Relaxed structures from a DFT study of P on Ge's site at the Lomer edge dislocation in Ge (Fd-3m)

They can include metastable forms and reference structures, such as a clean host or a free molecule. Learned potentials proposed many of the starting structures, and made any amorphous part.

The defect in the dipole's cell (Ge559P, charge +1), relaxed in r2SCAN:
560
Lattice="19.962 -20.1924 -2.0262 19.9653 20.1924 1.9898 0 0 16.0607" pbc="T T T"
Ge 20.045 -18.038 -0.018
Ge 22.151 -16.591 -0.021
Ge 18.17 -16.549 -0.018
Ge 20.489 -12.269 -0.019
Ge 24.5 -12.269 -0.024
Ge 16.585 -12.21 -0.015
Ge 12.657 -12.083 -0.015
Ge 10.645 -10.759 -0.01
Ge 14.662 -10.763 -0.015
Ge 18.559 -10.792 -0.016
Ge 22.499 -10.818 -0.022
Ge 26.569 -10.846 -0.025
Ge 8.647 -6.772 -0.008
Ge 12.641 -6.771 -0.012
Ge 16.517 -6.609 -0.014
Ge 20.393 -6.49 -0.019
Ge 24.432 -6.439 -0.017
Ge 28.559 -6.305 -0.026
Ge 32.663 -6.308 -0.029
Ge 10.643 -5.474 -0.01
Ge 6.783 -5.264 -0.008
Ge 14.506 -5.265 -0.012
Ge 18.353 -5.057 -0.017
Ge 22.334 -5.032 -0.02
Ge 34.819 -4.958 -0.033
Ge 26.41 -4.939 -0.016
Ge 30.609 -4.777 -0.032
Ge 9.398 -1.311 -0.009
Ge 11.89 -1.312 -0.01
Ge 5.637 -0.822 -0.004
Ge 15.649 -0.822 -0.016
Ge 1.607 -0.748 -0.002
Ge 19.681 -0.748 -0.018
Ge 23.719 -0.695 -0.023
Ge 37.498 -0.696 -0.037
Ge 27.819 -0.56 -0.034
Ge 33.4 -0.561 -0.035
Ge 19.673 -19.445 1.989
Ge 22.333 -15.157 1.987
Ge 18.356 -15.132 1.99
Ge 20.394 -13.697 1.988
Ge 24.424 -13.737 1.984
Ge 16.52 -13.581 1.994
Ge 10.644 -9.424 1.998
Ge 14.66 -9.424 1.994
Ge 18.558 -9.398 1.992
Ge 22.5 -9.364 1.986
Ge 26.57 -9.341 1.982
Ge 30.609 -9.335 1.979
Ge 8.631 -8.101 1.999
Ge 12.657 -8.101 1.996
Ge 16.586 -7.979 1.993
Ge 20.487 -7.918 1.989
Ge 24.502 -7.914 1.984
Ge 28.583 -7.825 1.98
Ge 10.644 -4.173 1.998
Ge 6.87 -3.904 2
Ge 14.419 -3.904 1.996
Ge 18.169 -3.64 1.99
Ge 22.153 -3.599 1.987
Ge 26.28 -3.468 1.999
Ge 34.954 -3.498 1.977
Ge 30.62 -3.243 1.977
Ge 8.872 -2.598 1.998
Ge 12.416 -2.6 1.998
Ge 5.192 -2.219 2.003
Ge 16.096 -2.218 1.992
Ge 20.046 -2.154 1.989
Ge 24.069 -2.109 1.985
Ge 37.147 -2.113 1.97
Ge 32.974 -1.981 1.966
Ge 28.269 -1.94 1.985
Ge 8.273 1.971 2.001
Ge 13.013 1.97 1.994
Ge 4.104 2.111 2.005
Ge 17.182 2.112 1.99
Ge 21.2 2.155 1.986
Ge 25.137 2.222 1.975
Ge 36.062 2.215 1.974
Ge 28.849 2.6 1.998
Ge 32.374 2.603 1.958
Ge 10.642 3.24 1.998
Ge 6.301 3.496 2.001
Ge 14.983 3.496 1.994
Ge 19.095 3.602 1.99
Ge 23.069 3.65 1.985
Ge 26.822 3.896 2.005
Ge 34.388 3.903 1.983
Ge 30.614 4.185 1.99
Ge 8.62 7.828 1.999
Ge 12.671 7.827 1.996
Ge 16.753 7.92 1.993
Ge 20.765 7.922 1.987
Ge 24.668 7.983 1.982
Ge 28.597 8.111 1.98
Ge 10.645 9.336 1.998
Ge 14.683 9.344 1.995
Ge 18.753 9.371 1.991
Ge 22.694 9.4 1.984
Ge 26.59 9.43 1.983
Ge 24.738 13.584 1.983
Ge 16.832 13.739 1.994
Ge 20.863 13.699 1.989
Ge 22.9 15.134 1.987
Ge 18.922 15.158 1.99
Ge 20.046 -18.038 3.996
Ge 22.151 -16.591 3.994
Ge 18.17 -16.549 3.997
Ge 20.489 -12.269 3.996
Ge 24.5 -12.27 3.991
Ge 16.585 -12.211 4.002
Ge 12.658 -12.083 4.006
Ge 10.645 -10.76 4.005
Ge 14.662 -10.762 4.003
Ge 18.559 -10.792 3.999
Ge 22.499 -10.818 3.993
Ge 26.569 -10.846 3.989
Ge 8.647 -6.772 4.008
Ge 12.641 -6.771 4.004
Ge 16.517 -6.609 4.002
Ge 20.392 -6.491 3.996
Ge 24.427 -6.446 3.991
Ge 28.559 -6.306 3.988
Ge 32.664 -6.31 3.986
Ge 10.643 -5.474 4.006
Ge 6.783 -5.264 4.007
Ge 14.506 -5.265 4.003
Ge 18.352 -5.057 3.998
Ge 22.333 -5.033 3.994
Ge 26.403 -4.951 3.99
Ge 34.82 -4.961 3.984
Ge 30.612 -4.777 3.987
Ge 9.398 -1.311 4.006
Ge 11.89 -1.312 4.005
Ge 5.633 -0.822 4.011
Ge 15.652 -0.822 3.999
Ge 1.598 -0.748 4.013
Ge 19.688 -0.748 3.998
Ge 23.732 -0.699 3.994
Ge 37.475 -0.696 3.98
Ge 33.347 -0.575 3.983
Ge 27.85 -0.483 3.991
Ge 7.863 0.555 4.009
Ge 13.423 0.556 4.002
Ge 3.756 0.694 4.013
Ge 17.528 0.696 3.998
Ge 21.571 0.751 3.994
Ge 35.594 0.827 3.981
Ge 25.584 0.854 3.993
Ge 31.847 1.342 3.987
P 29.363 1.363 3.987
Ge 10.644 4.776 4.005
Ge 6.434 4.958 4.009
Ge 14.853 4.957 4.002
Ge 18.917 5.036 3.997
Ge 22.893 5.062 3.994
Ge 26.743 5.283 3.989
Ge 34.471 5.27 3.985
Ge 30.614 5.497 3.987
Ge 8.592 6.309 4.006
Ge 12.694 6.308 4.004
Ge 16.825 6.454 4.001
Ge 20.854 6.497 3.996
Ge 24.725 6.617 3.991
Ge 28.61 6.784 3.989
Ge 32.615 6.786 3.985
Ge 14.686 10.848 4.003
Ge 18.757 10.822 3.999
Ge 22.697 10.794 3.993
Ge 26.593 10.769 3.991
Ge 24.668 12.214 3.991
Ge 16.754 12.272 4.001
Ge 20.766 12.272 3.996
Ge 12.672 12.364 4.003
Ge 19.103 16.591 3.999
Ge 23.085 16.551 3.995
Ge 21.206 18.037 3.994
Ge 19.686 -19.445 6.005
Ge 22.333 -15.157 6.002
Ge 18.354 -15.133 6.006
Ge 20.394 -13.697 6.003
Ge 24.424 -13.737 5.998
Ge 16.516 -13.585 6.007
Ge 10.644 -9.426 6.014
Ge 14.66 -9.424 6.011
Ge 18.558 -9.398 6.007
Ge 22.5 -9.365 6
Ge 26.57 -9.341 5.997
Ge 30.609 -9.335 5.994
Ge 8.631 -8.102 6.015
Ge 12.656 -8.102 6.011
Ge 16.586 -7.98 6.009
Ge 20.487 -7.918 6.004
Ge 24.502 -7.914 5.998
Ge 28.583 -7.825 5.995
Ge 10.644 -4.173 6.013
Ge 6.871 -3.904 6.015
Ge 14.419 -3.904 6.011
Ge 18.169 -3.641 6.005
Ge 22.153 -3.599 6.001
Ge 26.28 -3.468 5.98
Ge 34.954 -3.498 5.99
Ge 30.621 -3.243 5.996
Ge 8.872 -2.598 6.013
Ge 12.416 -2.6 6.013
Ge 5.192 -2.219 6.019
Ge 16.096 -2.218 6.008
Ge 20.046 -2.155 6.006
Ge 24.069 -2.109 6.004
Ge 37.148 -2.114 5.989
Ge 32.974 -1.981 6.001
Ge 28.27 -1.94 5.997
Ge 8.273 1.971 6.016
Ge 13.013 1.971 6.009
Ge 4.104 2.112 6.02
Ge 17.182 2.112 6.005
Ge 21.201 2.155 6.003
Ge 25.137 2.222 6.01
Ge 36.062 2.215 5.989
Ge 28.848 2.6 5.977
Ge 32.374 2.603 6.015
Ge 10.642 3.24 6.013
Ge 6.302 3.496 6.016
Ge 14.983 3.496 6.01
Ge 19.096 3.602 6.005
Ge 23.069 3.65 6.005
Ge 26.822 3.896 5.973
Ge 34.389 3.903 5.987
Ge 30.614 4.185 5.984
Ge 8.62 7.828 6.014
Ge 12.671 7.827 6.012
Ge 16.753 7.92 6.008
Ge 20.765 7.922 6.004
Ge 24.668 7.983 6.001
Ge 28.597 8.111 5.999
Ge 10.645 9.335 6.013
Ge 14.683 9.344 6.01
Ge 18.753 9.371 6.007
Ge 22.694 9.4 6.001
Ge 26.591 9.43 5.998
Ge 24.738 13.584 5.999
Ge 16.833 13.738 6.009
Ge 20.863 13.699 6.005
Ge 22.9 15.134 6.002
Ge 18.922 15.157 6.005
Ge 20.05 -18.036 8.012
Ge 22.154 -16.59 8.009
Ge 18.174 -16.549 8.013
Ge 20.489 -12.27 8.011
Ge 24.5 -12.269 8.006
Ge 16.584 -12.214 8.015
Ge 12.653 -12.094 8.016
Ge 10.644 -10.765 8.02
Ge 14.658 -10.77 8.015
Ge 18.557 -10.794 8.014
Ge 22.499 -10.818 8.007
Ge 26.569 -10.846 8.004
Ge 8.647 -6.773 8.023
Ge 12.641 -6.772 8.019
Ge 16.516 -6.61 8.017
Ge 20.392 -6.491 8.01
Ge 24.433 -6.439 7.999
Ge 28.559 -6.305 8.002
Ge 32.664 -6.309 8
Ge 10.643 -5.474 8.021
Ge 6.783 -5.265 8.023
Ge 14.505 -5.265 8.019
Ge 18.352 -5.058 8.014
Ge 22.333 -5.032 8.009
Ge 34.82 -4.959 7.999
Ge 26.41 -4.939 7.996
Ge 30.61 -4.778 8.006
Ge 9.398 -1.311 8.021
Ge 11.89 -1.312 8.02
Ge 5.637 -0.822 8.026
Ge 15.649 -0.822 8.015
Ge 1.607 -0.748 8.028
Ge 19.681 -0.748 8.013
Ge 23.719 -0.694 8.011
Ge 37.498 -0.696 7.996
Ge 27.82 -0.56 8.015
Ge 33.401 -0.561 8.001
Ge 7.865 0.555 8.024
Ge 13.421 0.556 8.017
Ge 3.762 0.694 8.028
Ge 17.524 0.695 8.013
Ge 21.563 0.748 8.011
Ge 25.594 0.822 8.013
Ge 35.624 0.821 7.999
Ge 29.374 1.286 7.991
Ge 31.861 1.299 8.012
Ge 10.644 4.776 8.021
Ge 6.434 4.959 8.024
Ge 14.854 4.958 8.017
Ge 18.918 5.035 8.013
Ge 22.895 5.061 8.013
Ge 26.76 5.253 7.998
Ge 34.468 5.263 7.999
Ge 30.6 5.473 8.007
Ge 8.592 6.309 8.022
Ge 12.695 6.308 8.019
Ge 16.826 6.453 8.016
Ge 20.857 6.496 8.012
Ge 24.742 6.599 7.998
Ge 28.608 6.777 8.003
Ge 32.603 6.767 7.995
Ge 14.687 10.848 8.018
Ge 18.757 10.822 8.015
Ge 22.697 10.794 8.009
Ge 26.593 10.767 8.007
Ge 24.668 12.213 8.007
Ge 16.755 12.271 8.016
Ge 20.767 12.271 8.011
Ge 12.672 12.364 8.02
Ge 19.103 16.591 8.013
Ge 23.085 16.551 8.01
Ge 21.207 18.037 8.011
Ge 19.687 -19.445 10.02
Ge 22.335 -15.156 10.017
Ge 18.357 -15.131 10.021
Ge 20.395 -13.696 10.019
Ge 24.425 -13.736 10.014
Ge 16.518 -13.584 10.024
Ge 10.644 -9.429 10.028
Ge 14.657 -9.43 10.024
Ge 18.557 -9.4 10.022
Ge 22.501 -9.362 10.013
Ge 26.57 -9.34 10.011
Ge 30.609 -9.334 10.009
Ge 8.631 -8.105 10.03
Ge 12.655 -8.104 10.026
Ge 16.582 -7.984 10.024
Ge 20.486 -7.919 10.018
Ge 24.504 -7.91 10.01
Ge 28.582 -7.825 10.01
Ge 10.644 -4.173 10.028
Ge 6.871 -3.904 10.03
Ge 14.418 -3.904 10.026
Ge 18.168 -3.641 10.02
Ge 22.15 -3.6 10.017
Ge 26.267 -3.492 10.013
Ge 34.957 -3.497 10.007
Ge 30.615 -3.24 10.011
Ge 8.872 -2.598 10.028
Ge 12.416 -2.6 10.028
Ge 5.193 -2.219 10.034
Ge 16.094 -2.218 10.022
Ge 20.044 -2.155 10.02
Ge 24.066 -2.111 10.018
Ge 37.153 -2.113 10.003
Ge 28.242 -1.975 10.02
Ge 32.984 -1.974 10.009
Ge 8.274 1.971 10.031
Ge 13.013 1.971 10.025
Ge 4.106 2.112 10.036
Ge 17.182 2.112 10.021
Ge 21.201 2.156 10.018
Ge 25.15 2.22 10.018
Ge 36.067 2.22 10.006
Ge 28.836 2.601 9.998
Ge 32.383 2.598 10.014
Ge 10.642 3.24 10.028
Ge 6.303 3.497 10.031
Ge 14.983 3.496 10.025
Ge 19.096 3.602 10.021
Ge 23.077 3.642 10.018
Ge 26.831 3.9 10.011
Ge 34.387 3.902 10.008
Ge 30.609 4.169 10.011
Ge 8.62 7.828 10.029
Ge 12.671 7.827 10.027
Ge 16.754 7.92 10.023
Ge 20.766 7.921 10.019
Ge 24.675 7.972 10.01
Ge 28.597 8.104 10.014
Ge 10.645 9.336 10.028
Ge 14.684 9.344 10.025
Ge 18.755 9.37 10.022
Ge 22.7 9.393 10.013
Ge 26.592 9.425 10.013
Ge 24.738 13.583 10.014
Ge 16.833 13.738 10.023
Ge 20.864 13.698 10.02
Ge 22.901 15.134 10.017
Ge 18.923 15.157 10.021
Ge 20.05 -18.036 12.027
Ge 22.154 -16.59 12.024
Ge 18.174 -16.55 12.027
Ge 20.49 -12.267 12.027
Ge 24.5 -12.269 12.022
Ge 16.584 -12.213 12.032
Ge 12.653 -12.093 12.036
Ge 10.644 -10.765 12.036
Ge 14.658 -10.769 12.034
Ge 18.557 -10.794 12.03
Ge 22.501 -10.814 12.023
Ge 26.568 -10.845 12.02
Ge 8.647 -6.773 12.037
Ge 12.641 -6.772 12.033
Ge 16.515 -6.61 12.03
Ge 20.391 -6.491 12.026
Ge 24.425 -6.449 12.021
Ge 28.558 -6.306 12.018
Ge 32.663 -6.309 12.016
Ge 10.643 -5.475 12.035
Ge 6.783 -5.265 12.037
Ge 14.505 -5.266 12.033
Ge 18.351 -5.058 12.027
Ge 22.332 -5.033 12.025
Ge 26.399 -4.956 12.02
Ge 34.821 -4.96 12.014
Ge 30.611 -4.777 12.017
Ge 9.398 -1.311 12.036
Ge 11.89 -1.312 12.035
Ge 5.638 -0.822 12.041
Ge 15.649 -0.822 12.03
Ge 1.608 -0.748 12.043
Ge 19.68 -0.747 12.028
Ge 23.72 -0.694 12.025
Ge 37.499 -0.694 12.01
Ge 27.826 -0.555 12.021
Ge 33.396 -0.555 12.013
Ge 7.865 0.556 12.039
Ge 13.421 0.556 12.032
Ge 3.762 0.694 12.043
Ge 17.524 0.695 12.028
Ge 21.563 0.747 12.025
Ge 25.597 0.82 12.023
Ge 35.623 0.821 12.012
Ge 29.363 1.307 12.017
Ge 31.855 1.306 12.017
Ge 10.644 4.776 12.036
Ge 6.435 4.959 12.039
Ge 14.854 4.958 12.032
Ge 18.918 5.035 12.028
Ge 22.897 5.059 12.025
Ge 26.75 5.264 12.02
Ge 34.472 5.264 12.015
Ge 30.609 5.474 12.018
Ge 8.592 6.31 12.037
Ge 12.695 6.308 12.034
Ge 16.826 6.453 12.031
Ge 20.858 6.493 12.027
Ge 24.736 6.606 12.021
Ge 28.611 6.772 12.02
Ge 32.607 6.77 12.016
Ge 14.687 10.848 12.033
Ge 18.758 10.822 12.029
Ge 22.702 10.787 12.023
Ge 26.594 10.765 12.021
Ge 24.669 12.212 12.021
Ge 16.755 12.272 12.031
Ge 20.77 12.268 12.026
Ge 12.672 12.365 12.034
Ge 19.106 16.59 12.029
Ge 23.086 16.551 12.025
Ge 21.209 18.037 12.026
Ge 19.686 -19.445 14.035
Ge 22.333 -15.156 14.033
Ge 18.355 -15.132 14.035
Ge 20.394 -13.696 14.033
Ge 24.424 -13.736 14.029
Ge 16.516 -13.584 14.041
Ge 10.644 -9.425 14.042
Ge 14.66 -9.424 14.038
Ge 18.558 -9.398 14.037
Ge 22.501 -9.362 14.033
Ge 26.57 -9.34 14.028
Ge 30.609 -9.334 14.025
Ge 8.631 -8.102 14.045
Ge 12.656 -8.102 14.041
Ge 16.586 -7.979 14.038
Ge 20.487 -7.917 14.035
Ge 24.504 -7.91 14.033
Ge 28.583 -7.825 14.026
Ge 10.644 -4.174 14.043
Ge 6.871 -3.904 14.045
Ge 14.418 -3.905 14.041
Ge 18.168 -3.641 14.035
Ge 22.15 -3.6 14.032
Ge 26.267 -3.492 14.027
Ge 34.956 -3.497 14.021
Ge 30.615 -3.24 14.023
Ge 8.872 -2.598 14.044
Ge 12.416 -2.6 14.043
Ge 5.193 -2.219 14.048
Ge 16.094 -2.218 14.037
Ge 20.044 -2.155 14.034
Ge 24.066 -2.112 14.031
Ge 37.153 -2.113 14.016
Ge 28.241 -1.975 14.022
Ge 32.983 -1.974 14.018
Ge 8.274 1.971 14.047
Ge 13.013 1.971 14.04
Ge 17.182 2.112 14.036
Ge 21.201 2.156 14.032
Ge 25.15 2.22 14.027
Ge 36.067 2.22 14.018
Ge 28.836 2.6 14.037
Ge 32.384 2.598 14.02
Ge 10.642 3.24 14.043
Ge 6.303 3.497 14.047
Ge 14.983 3.496 14.04
Ge 19.096 3.602 14.036
Ge 23.076 3.642 14.032
Ge 26.831 3.9 14.028
Ge 34.387 3.902 14.023
Ge 30.609 4.169 14.024
Ge 8.62 7.829 14.045
Ge 12.671 7.828 14.042
Ge 16.754 7.92 14.039
Ge 20.766 7.921 14.033
Ge 24.674 7.972 14.033
Ge 28.597 8.104 14.025
Ge 10.645 9.337 14.043
Ge 14.684 9.344 14.041
Ge 18.755 9.37 14.037
Ge 22.699 9.394 14.033
Ge 26.592 9.426 14.029
Ge 24.738 13.583 14.029
Ge 16.833 13.738 14.039
Ge 20.865 13.697 14.033
Ge 22.901 15.133 14.032
Ge 18.924 15.156 14.035
Ge 4.106 2.112 14.051
Ge 13.421 0.556 16.047
Ge 17.524 0.695 16.043
Ge 21.563 0.748 16.039
Ge 25.594 0.822 16.033
Ge 35.624 0.821 16.024
Ge 29.373 1.285 16.044
Ge 31.861 1.299 16.023
Ge 14.854 4.958 16.047
Ge 18.918 5.035 16.042
Ge 22.895 5.061 16.036
Ge 26.761 5.253 16.042
Ge 34.468 5.263 16.031
Ge 30.6 5.473 16.028
Ge 12.694 6.308 16.049
Ge 16.826 6.454 16.046
Ge 20.857 6.496 16.041
Ge 24.742 6.599 16.044
Ge 28.608 6.777 16.036
Ge 32.603 6.768 16.035
Ge 14.686 10.848 16.048
Ge 18.757 10.822 16.045
Ge 22.697 10.794 16.037
Ge 26.593 10.767 16.035
Ge 24.668 12.213 16.037
Ge 16.754 12.272 16.046
Ge 20.767 12.272 16.041
Ge 12.672 12.365 16.049
Ge 19.106 16.59 16.043
Ge 23.086 16.551 16.04
Ge 21.209 18.037 16.04
Ge 7.865 0.555 16.054
Ge 3.761 0.694 16.058
Ge 10.644 4.776 16.051
Ge 6.434 4.959 16.054
Ge 8.592 6.309 16.052
